Relaxed structures: Pmc21 ScAlN2(010) [wurtzite (10-10)] on R-3c AlF3(01-12)

3 cells of ScAlN2(010) on 2 of AlF3(01-12), with [001] along [2-1-10]; the film is strained by +0.3% and −2.8% in the plane and +1.4% along its normal. The learned potential PET-MAD placed the film on the substrate, for up to three pairs of terminations. DFT then relaxed up to 6 Å on each side of the interface, with the rest of the substrate held and the rest of the film rigid, and the same atoms of each slab alone.

The interface (48 Al, 72 F, 48 N and 24 Sc atoms), relaxed in r2SCAN+rVV10:
192
Lattice="4.7951 0 0 0 9.9938 0 0 0 57.6" pbc="T T F"
F 4.311 1.122 6.609
F 4.311 6.119 6.609
F 1.106 4.502 7.934
F 1.106 9.499 7.934
F 1.519 2.048 7.99
F 1.519 7.045 7.99
Al 0.034 0.986 8.19
Al 0.034 5.983 8.19
Al 2.393 3.463 8.539
Al 2.393 8.46 8.539
F 3.85 2.482 8.701
F 3.426 4.879 8.652
F 3.85 7.479 8.701
F 3.426 9.876 8.652
F 0.468 0.884 10.044
F 0.468 5.881 10.044
F 1.852 3.39 10.183
F 1.852 8.387 10.183
F 3.352 1.811 11.485
F 3.835 4.304 11.482
F 3.352 6.808 11.485
F 3.835 9.301 11.482
Al 0.007 0.793 11.804
Al 0.007 5.79 11.804
Al 2.402 3.288 11.883
Al 2.402 8.285 11.883
F 0.957 2.273 12.201
F 1.441 4.771 12.201
F 0.957 7.27 12.201
F 1.441 9.768 12.201
F 4.311 0.692 13.58
F 2.882 3.191 13.58
F 4.311 5.689 13.58
F 2.882 8.187 13.58
F 1.441 1.61 14.959
F 0.957 4.108 14.959
F 1.441 6.607 14.959
F 0.957 9.105 14.959
Al 0 0.593 15.309
Al 2.398 3.092 15.309
Al 0 5.59 15.309
Al 2.398 8.088 15.309
F 3.839 2.075 15.658
F 3.354 4.573 15.658
F 3.839 7.072 15.658
F 3.354 9.57 15.658
F 0.484 0.494 17.037
F 1.913 2.993 17.037
F 0.484 5.491 17.037
F 1.913 7.99 17.037
F 3.354 1.412 18.416
F 3.839 3.911 18.416
F 3.354 6.409 18.416
F 3.839 8.908 18.416
Al 0 0.395 18.766
Al 2.398 2.894 18.766
Al 0 5.392 18.766
Al 2.398 7.891 18.766
F 0.957 1.877 19.115
F 1.441 4.376 19.115
F 0.957 6.874 19.115
F 1.441 9.373 19.115
F 4.311 0.297 20.494
F 2.882 2.795 20.494
F 4.311 5.294 20.494
F 2.882 7.792 20.494
F 1.451 1.214 21.895
F 0.956 3.706 21.879
F 1.449 6.216 21.879
F 0.953 8.71 21.878
Al 0.002 0.201 22.227
Al 2.407 2.702 22.234
Al 0.005 5.199 22.222
Al 2.401 7.701 22.23
F 3.855 1.69 22.575
F 3.359 4.186 22.568
F 3.845 6.689 22.57
F 3.353 9.185 22.575
F 0.48 5.083 23.941
F 0.459 0.088 23.966
F 1.988 2.603 23.979
F 1.946 7.64 23.977
F 3.339 5.974 25.316
F 3.866 3.544 25.441
F 3.349 1.007 25.498
F 3.819 8.585 25.458
Al 0.032 0.039 25.709
Al 2.392 2.54 25.742
Al 0.015 5.025 25.681
Al 2.374 7.492 25.716
F 0.934 1.52 25.975
F 1.464 4.07 26.005
F 0.87 6.518 25.996
F 1.414 9.012 26.113
F 2.844 7.236 27.319
F 2.697 2.518 27.432
N 0.161 4.326 28.943
N 0.174 0.943 29.002
Sc 2.322 4.268 29.005
Sc 2.307 1.009 29.056
N 0.215 7.64 29.244
Sc 2.251 7.625 29.249
Al 4.626 2.64 29.91
Al 4.622 5.952 29.983
Al 4.623 9.314 30.005
N 2.709 2.655 30.139
N 2.716 5.87 30.155
N 2.723 9.377 30.164
N 0.314 2.643 31.736
N 0.312 5.935 31.814
N 0.314 9.329 31.835
Al 2.195 2.644 31.928
Al 2.196 5.933 31.946
Al 2.197 9.33 31.953
N 2.538 7.629 32.847
N 2.54 0.998 32.874
Sc 4.708 0.999 32.908
N 2.54 4.283 32.878
Sc 4.707 4.282 32.907
Sc 4.715 7.63 32.899
Sc 2.316 0.975 35.002
Sc 2.316 4.306 35.002
Sc 2.316 7.638 35.002
N 0.144 0.977 35.054
N 0.144 4.309 35.054
N 0.144 7.64 35.054
Al 4.605 2.639 36
Al 4.605 5.97 36
Al 4.605 9.301 36
N 2.72 2.64 36.117
N 2.72 5.971 36.117
N 2.72 9.302 36.117
N 0.323 2.642 37.79
N 0.323 5.973 37.79
N 0.323 9.304 37.79
Al 2.209 2.639 37.908
Al 2.209 5.97 37.908
Al 2.209 9.302 37.908
N 2.54 0.979 38.855
Sc 4.715 0.976 38.907
N 2.54 4.311 38.855
Sc 4.715 4.307 38.907
N 2.54 7.642 38.855
Sc 4.715 7.638 38.907
Sc 2.316 0.975 41.001
Sc 2.316 4.306 41.001
Sc 2.316 7.638 41.001
N 0.144 0.977 41.052
N 0.144 4.309 41.052
N 0.144 7.64 41.052
Al 4.605 2.639 41.999
Al 4.605 5.97 41.999
Al 4.605 9.301 41.999
N 2.72 2.64 42.116
N 2.72 5.971 42.116
N 2.72 9.302 42.116
N 0.323 2.642 43.789
N 0.323 5.973 43.789
N 0.323 9.304 43.789
Al 2.209 2.639 43.907
Al 2.209 5.97 43.907
Al 2.209 9.302 43.907
N 2.54 0.979 44.854
Sc 4.715 0.976 44.905
N 2.54 4.311 44.854
Sc 4.715 4.307 44.905
N 2.54 7.642 44.854
Sc 4.715 7.638 44.905
N 0.141 0.979 47.04
Sc 2.32 0.979 46.992
N 0.141 4.31 47.04
Sc 2.32 4.31 46.992
N 0.141 7.642 47.04
Sc 2.32 7.641 46.992
Al 4.601 2.645 47.968
Al 4.601 5.976 47.968
Al 4.601 9.307 47.968
N 2.718 2.644 48.088
N 2.718 5.975 48.088
N 2.718 9.306 48.088
N 0.328 2.642 49.772
N 0.328 5.973 49.772
N 0.328 9.305 49.772
Al 2.255 2.642 49.921
Al 2.255 5.973 49.921
Al 2.255 9.305 49.921
N 2.609 0.976 50.792
Sc 4.692 0.977 50.815
N 2.609 4.307 50.792
Sc 4.692 4.308 50.815
N 2.609 7.638 50.792
Sc 4.692 7.639 50.815

The strained slab of Pmc21 ScAlN2(010) [wurtzite (10-10)] alone (24 Al, 48 N and 24 Sc atoms), relaxed in r2SCAN+rVV10:
96
Lattice="4.7951 0 0 0 9.9938 0 0 0 35.84" pbc="T T F"
N 0.298 0.989 7.088
Sc 2.369 0.989 7.052
N 0.298 4.32 7.088
Sc 2.369 4.32 7.052
N 0.298 7.652 7.088
Sc 2.369 7.652 7.052
Al 4.725 2.655 7.951
Al 4.725 5.986 7.951
Al 4.725 9.317 7.951
N 2.8 2.655 8.097
N 2.8 5.986 8.097
N 2.8 9.317 8.097
N 0.398 2.655 9.779
N 0.398 5.986 9.779
N 0.398 9.318 9.779
Al 2.279 2.655 9.904
Al 2.279 5.986 9.904
Al 2.279 9.317 9.904
N 2.623 0.989 10.829
N 2.623 4.321 10.829
N 2.623 7.652 10.829
Sc 4.792 0.989 10.877
Sc 4.792 4.32 10.877
Sc 4.792 7.652 10.877
N 0.223 0.985 13.02
Sc 2.394 0.983 12.968
N 0.223 4.316 13.02
Sc 2.394 4.314 12.968
N 0.223 7.647 13.02
Sc 2.394 7.645 12.968
Al 4.684 2.646 13.967
Al 4.684 5.978 13.967
Al 4.684 9.309 13.967
N 2.799 2.647 14.083
N 2.799 5.979 14.083
N 2.799 9.31 14.083
N 0.402 2.649 15.757
N 0.402 5.981 15.757
N 0.402 9.312 15.757
Al 2.288 2.647 15.874
Al 2.288 5.978 15.874
Al 2.288 9.309 15.874
N 2.619 0.987 16.822
N 2.619 4.318 16.822
N 2.619 7.65 16.822
Sc 4.794 0.984 16.873
Sc 4.794 4.315 16.873
Sc 4.794 7.646 16.873
N 0.223 0.985 19.019
Sc 2.394 0.983 18.967
N 0.223 4.316 19.019
Sc 2.394 4.314 18.967
N 0.223 7.647 19.019
Sc 2.394 7.645 18.967
Al 4.684 2.646 19.965
Al 4.684 5.978 19.965
Al 4.684 9.309 19.965
N 2.799 2.647 20.082
N 2.799 5.979 20.082
N 2.799 9.31 20.082
N 0.402 2.649 21.755
N 0.402 5.981 21.755
N 0.402 9.312 21.755
Al 2.288 2.647 21.873
Al 2.288 5.978 21.873
Al 2.288 9.309 21.873
N 2.619 0.987 22.82
N 2.619 4.318 22.82
N 2.619 7.65 22.82
Sc 4.794 0.984 22.872
Sc 4.794 4.315 22.872
Sc 4.794 7.646 22.872
N 0.22 0.987 25.007
Sc 2.399 0.986 24.959
N 0.22 4.318 25.007
Sc 2.399 4.318 24.959
N 0.22 7.649 25.007
Sc 2.399 7.649 24.959
Al 4.68 2.652 25.935
Al 4.68 5.984 25.935
Al 4.68 9.315 25.935
N 2.797 2.651 26.055
N 2.797 5.983 26.055
N 2.797 9.314 26.055
N 0.407 2.65 27.738
N 0.407 5.981 27.738
N 0.407 9.312 27.738
Al 2.334 2.65 27.888
Al 2.334 5.981 27.888
Al 2.334 9.312 27.888
N 2.688 0.983 28.758
Sc 4.771 0.984 28.781
N 2.688 4.314 28.758
Sc 4.771 4.316 28.781
N 2.688 7.646 28.758
Sc 4.771 7.647 28.781
